Relaxed structures: RbVN2

In RbVN2, one N atom in 16 was replaced by C, P or As. All runs used one cell of 32 atoms, in which the atoms and the lattice relaxed.

RbVN2 (Fd-3m), relaxed in SOGGA (VASP):
{"group": "Fd-3m", "origin": 2, "cell": {"a": 8.217}, "sites": [["N", "16d", 0, 0, 0.5], ["Rb", "8a", 0.125, 0.125, 0.125], ["V", "8b", 0.125, 0.125, 0.625]]}

RbVN2 (Fd-3m), relaxed in r2SCAN+D3(BJ)-ATM (our DFT code):
{"group": "Fd-3m", "origin": 2, "cell": {"a": 8.223}, "sites": [["N", "16d", 0, 0, 0.5], ["Rb", "8a", 0.125, 0.125, 0.125], ["V", "8b", 0.125, 0.125, 0.625]]}

RbVN2 (Fd-3m), relaxed in r2SCAN0 (our DFT code):
{"group": "Fd-3m", "origin": 2, "cell": {"a": 8.164}, "sites": [["N", "16d", 0, 0, 0.5], ["Rb", "8a", 0.125, 0.125, 0.125], ["V", "8b", 0.125, 0.125, 0.625]]}

C substituting for N in RbVN2 (Fd-3m), 1 in 16, relaxed in r2SCAN (our DFT code) (doubtful: the cell's symmetry or starting geometry may have kept it from a lower structure):
{"group": "R-3m", "cell": {"a": 11.699, "c": 14.307}, "sites": [["C", "3b", 0, 0, 0.5], ["N", "9d", 0, 0.5, 0.5], ["N", "18f", 0, 0.2491, 0], ["N", "18h", 0.0843, 0.1686, 0.6672], ["Rb", "6c", 0, 0, 0.1234], ["Rb", "18h", 0.0006, 0.5003, 0.1248], ["V", "6c", 0, 0, 0.3706], ["V", "18h", 0.0012, 0.5006, 0.6249]]}

C substituting for N in RbVN2 (Fd-3m), 1 in 16, relaxed in PBEsol (our DFT code) (doubtful: the cell's symmetry or starting geometry may have kept it from a lower structure):
{"group": "R-3m", "cell": {"a": 11.673, "c": 14.278}, "sites": [["C", "3b", 0, 0, 0.5], ["N", "9d", 0, 0.5, 0.5], ["N", "18f", 0, 0.249, 0], ["N", "18h", 0.0844, 0.1688, 0.6668], ["Rb", "6c", 0, 0, 0.1236], ["Rb", "18h", 0.0016, 0.5008, 0.1249], ["V", "6c", 0, 0, 0.3705], ["V", "18h", 0.0012, 0.5006, 0.6249]]}

C substituting for N in RbVN2 (Fd-3m), 1 in 16, relaxed in SOGGA (VASP) (doubtful: the cell's symmetry or starting geometry may have kept it from a lower structure):
{"group": "R-3m", "cell": {"a": 11.662, "c": 14.262}, "sites": [["C", "3b", 0, 0, 0.5], ["N", "9d", 0, 0.5, 0.5], ["N", "18f", 0, 0.249, 0], ["N", "18h", 0.0844, 0.1688, 0.6667], ["Rb", "6c", 0, 0, 0.1236], ["Rb", "18h", 0.0019, 0.5009, 0.125], ["V", "6c", 0, 0, 0.3706], ["V", "18h", 0.0012, 0.5006, 0.6249]]}

C substituting for N in RbVN2 (Fd-3m), 1 in 16, relaxed in r2SCAN+D3(BJ)-ATM (our DFT code) (doubtful: the cell's symmetry or starting geometry may have kept it from a lower structure):
{"group": "R-3m", "cell": {"a": 11.673, "c": 14.274}, "sites": [["C", "3b", 0, 0, 0.5], ["N", "9d", 0, 0.5, 0.5], ["N", "18f", 0, 0.2491, 0], ["N", "18h", 0.0843, 0.1686, 0.6671], ["Rb", "6c", 0, 0, 0.1234], ["Rb", "18h", 0.0006, 0.5003, 0.1249], ["V", "6c", 0, 0, 0.3706], ["V", "18h", 0.0012, 0.5006, 0.6249]]}

C substituting for N in RbVN2 (Fd-3m), 1 in 16, relaxed in HSE06 (our DFT code) (doubtful: the cell's symmetry or starting geometry may have kept it from a lower structure):
{"group": "R-3m", "cell": {"a": 11.646, "c": 14.244}, "sites": [["C", "3b", 0, 0, 0.5], ["N", "9d", 0, 0.5, 0.5], ["N", "18f", 0, 0.249, 0], ["N", "18h", 0.0843, 0.1687, 0.6672], ["Rb", "6c", 0, 0, 0.1234], ["Rb", "18h", 0.001, 0.5005, 0.1249], ["V", "6c", 0, 0, 0.3705], ["V", "18h", 0.0012, 0.5006, 0.6249]]}

P substituting for N in RbVN2 (Fd-3m), 1 in 16, relaxed in r2SCAN (our DFT code) (doubtful: the cell's symmetry or starting geometry may have kept it from a lower structure):
{"group": "R-3m", "cell": {"a": 11.673, "c": 14.842}, "sites": [["N", "9d", 0, 0.5, 0.5], ["N", "18f", 0, 0.2505, 0], ["N", "18h", 0.0831, 0.1661, 0.6837], ["P", "3b", 0, 0, 0.5], ["Rb", "6c", 0, 0, 0.1182], ["Rb", "18h", 0.0077, 0.5039, 0.876], ["V", "6c", 0, 0, 0.3519], ["V", "18h", 0.0035, 0.5017, 0.6211]]}

P substituting for N in RbVN2 (Fd-3m), 1 in 16, relaxed in PBEsol (our DFT code) (doubtful: the cell's symmetry or starting geometry may have kept it from a lower structure):
{"group": "R-3m", "cell": {"a": 11.646, "c": 14.813}, "sites": [["N", "9d", 0, 0.5, 0.5], ["N", "18f", 0, 0.2505, 0], ["N", "18h", 0.0831, 0.1662, 0.6838], ["P", "3b", 0, 0, 0.5], ["Rb", "6c", 0, 0, 0.1182], ["Rb", "18h", 0.0077, 0.5039, 0.8764], ["V", "6c", 0, 0, 0.3519], ["V", "18h", 0.0037, 0.5018, 0.621]]}

P substituting for N in RbVN2 (Fd-3m), 1 in 16, relaxed in SOGGA (VASP) (doubtful: the cell's symmetry or starting geometry may have kept it from a lower structure):
{"group": "R-3m", "cell": {"a": 11.634, "c": 14.794}, "sites": [["N", "9d", 0, 0.5, 0.5], ["N", "18f", 0, 0.2505, 0], ["N", "18h", 0.0831, 0.1663, 0.6837], ["P", "3b", 0, 0, 0.5], ["Rb", "6c", 0, 0, 0.1183], ["Rb", "18h", 0.0074, 0.5037, 0.8765], ["V", "6c", 0, 0, 0.352], ["V", "18h", 0.0037, 0.5019, 0.6211]]}

P substituting for N in RbVN2 (Fd-3m), 1 in 16, relaxed in r2SCAN+D3(BJ)-ATM (our DFT code) (doubtful: the cell's symmetry or starting geometry may have kept it from a lower structure):
{"group": "R-3m", "cell": {"a": 11.647, "c": 14.806}, "sites": [["N", "9d", 0, 0.5, 0.5], ["N", "18f", 0, 0.2506, 0], ["N", "18h", 0.083, 0.1661, 0.6838], ["P", "3b", 0, 0, 0.5], ["Rb", "6c", 0, 0, 0.1183], ["Rb", "18h", 0.0076, 0.5038, 0.876], ["V", "6c", 0, 0, 0.352], ["V", "18h", 0.0035, 0.5017, 0.6211]]}

P substituting for N in RbVN2 (Fd-3m), 1 in 16, relaxed in r2SCAN0 (our DFT code) (doubtful: the cell's symmetry or starting geometry may have kept it from a lower structure):
{"group": "R-3m", "cell": {"a": 11.564, "c": 14.704}, "sites": [["N", "9d", 0, 0.5, 0.5], ["N", "18f", 0, 0.2505, 0], ["N", "18h", 0.0831, 0.1662, 0.6836], ["P", "3b", 0, 0, 0.5], ["Rb", "6c", 0, 0, 0.1183], ["Rb", "18h", 0.0072, 0.5036, 0.8759], ["V", "6c", 0, 0, 0.3517], ["V", "18h", 0.0034, 0.5017, 0.6211]]}

P substituting for N in RbVN2 (Fd-3m), 1 in 16, relaxed in HSE06 (our DFT code) (doubtful: the cell's symmetry or starting geometry may have kept it from a lower structure):
{"group": "R-3m", "cell": {"a": 11.617, "c": 14.779}, "sites": [["N", "9d", 0, 0.5, 0.5], ["N", "18f", 0, 0.2504, 0], ["N", "18h", 0.0831, 0.1663, 0.6835], ["P", "3b", 0, 0, 0.5], ["Rb", "6c", 0, 0, 0.1182], ["Rb", "18h", 0.0065, 0.5032, 0.8761], ["V", "6c", 0, 0, 0.3516], ["V", "18h", 0.0035, 0.5018, 0.6211]]}

As substituting for N in RbVN2 (Fd-3m), 1 in 16, relaxed in r2SCAN (our DFT code) (doubtful: the cell's symmetry or starting geometry may have kept it from a lower structure):
{"group": "R-3m", "cell": {"a": 11.678, "c": 14.94}, "sites": [["As", "3b", 0, 0, 0.5], ["N", "9d", 0, 0.5, 0.5], ["N", "18f", 0, 0.2506, 0], ["N", "18h", 0.083, 0.166, 0.6865], ["Rb", "6c", 0, 0, 0.1169], ["Rb", "18h", 0.0104, 0.5052, 0.8761], ["V", "6c", 0, 0, 0.3483], ["V", "18h", 0.0039, 0.502, 0.6205]]}

As substituting for N in RbVN2 (Fd-3m), 1 in 16, relaxed in PBEsol (our DFT code) (doubtful: the cell's symmetry or starting geometry may have kept it from a lower structure):
{"group": "R-3m", "cell": {"a": 11.65, "c": 14.912}, "sites": [["As", "3b", 0, 0, 0.5], ["N", "9d", 0, 0.5, 0.5], ["N", "18f", 0, 0.2506, 0], ["N", "18h", 0.0831, 0.1662, 0.6866], ["Rb", "6c", 0, 0, 0.1167], ["Rb", "18h", 0.0108, 0.5054, 0.8765], ["V", "6c", 0, 0, 0.3483], ["V", "18h", 0.0042, 0.5021, 0.6204]]}

As substituting for N in RbVN2 (Fd-3m), 1 in 16, relaxed in SOGGA (VASP) (doubtful: the cell's symmetry or starting geometry may have kept it from a lower structure):
{"group": "R-3m", "cell": {"a": 11.639, "c": 14.894}, "sites": [["As", "3b", 0, 0, 0.5], ["N", "9d", 0, 0.5, 0.5], ["N", "18f", 0, 0.2506, 0], ["N", "18h", 0.0831, 0.1662, 0.6866], ["Rb", "6c", 0, 0, 0.1168], ["Rb", "18h", 0.0106, 0.5053, 0.8766], ["V", "6c", 0, 0, 0.3482], ["V", "18h", 0.0043, 0.5022, 0.6204]]}

As substituting for N in RbVN2 (Fd-3m), 1 in 16, relaxed in r2SCAN+D3(BJ)-ATM (our DFT code) (doubtful: the cell's symmetry or starting geometry may have kept it from a lower structure):
{"group": "R-3m", "cell": {"a": 11.652, "c": 14.904}, "sites": [["As", "3b", 0, 0, 0.5], ["N", "9d", 0, 0.5, 0.5], ["N", "18f", 0, 0.2507, 0], ["N", "18h", 0.083, 0.166, 0.6866], ["Rb", "6c", 0, 0, 0.1169], ["Rb", "18h", 0.0103, 0.5052, 0.8761], ["V", "6c", 0, 0, 0.3484], ["V", "18h", 0.004, 0.502, 0.6205]]}

As substituting for N in RbVN2 (Fd-3m), 1 in 16, relaxed in r2SCAN0 (our DFT code) (doubtful: the cell's symmetry or starting geometry may have kept it from a lower structure):
{"group": "R-3m", "cell": {"a": 11.568, "c": 14.802}, "sites": [["As", "3b", 0, 0, 0.5], ["N", "9d", 0, 0.5, 0.5], ["N", "18f", 0, 0.2506, 0], ["N", "18h", 0.083, 0.166, 0.6864], ["Rb", "6c", 0, 0, 0.1169], ["Rb", "18h", 0.01, 0.505, 0.8759], ["V", "6c", 0, 0, 0.3482], ["V", "18h", 0.0039, 0.5019, 0.6205]]}

As substituting for N in RbVN2 (Fd-3m), 1 in 16, relaxed in HSE06 (our DFT code) (doubtful: the cell's symmetry or starting geometry may have kept it from a lower structure):
{"group": "R-3m", "cell": {"a": 11.622, "c": 14.879}, "sites": [["As", "3b", 0, 0, 0.5], ["N", "9d", 0, 0.5, 0.5], ["N", "18f", 0, 0.2505, 0], ["N", "18h", 0.0831, 0.1662, 0.6862], ["Rb", "6c", 0, 0, 0.1168], ["Rb", "18h", 0.0093, 0.5047, 0.8762], ["V", "6c", 0, 0, 0.3479], ["V", "18h", 0.004, 0.502, 0.6205]]}
